Relaxed crystal structures

MgMnCl4 (P2/c), relaxed in r2SCAN+U:
{"group": "P2/c", "cell": {"a": 6.439, "b": 7.36, "c": 6.37, "beta": 109.24}, "sites": [["Mn", "2e", 0, 0.1262, 0.25], ["Mg", "2e", 0, 0.6242, 0.25], ["Cl", "4g", 0.2274, 0.1285, -0.0106], ["Cl", "4g", 0.2255, 0.6214, -0.0053]]}

LiMnCl3 (R-3), relaxed in r2SCAN+U:
{"group": "R-3", "cell": {"a": 6.389, "c": 17.582}, "sites": [["Li", "6c", 0, 0, 0.3529], ["Mn", "6c", 0, 0, 0.1568], ["Cl", "18f", 0.3173, 0.0063, 0.2492]]}
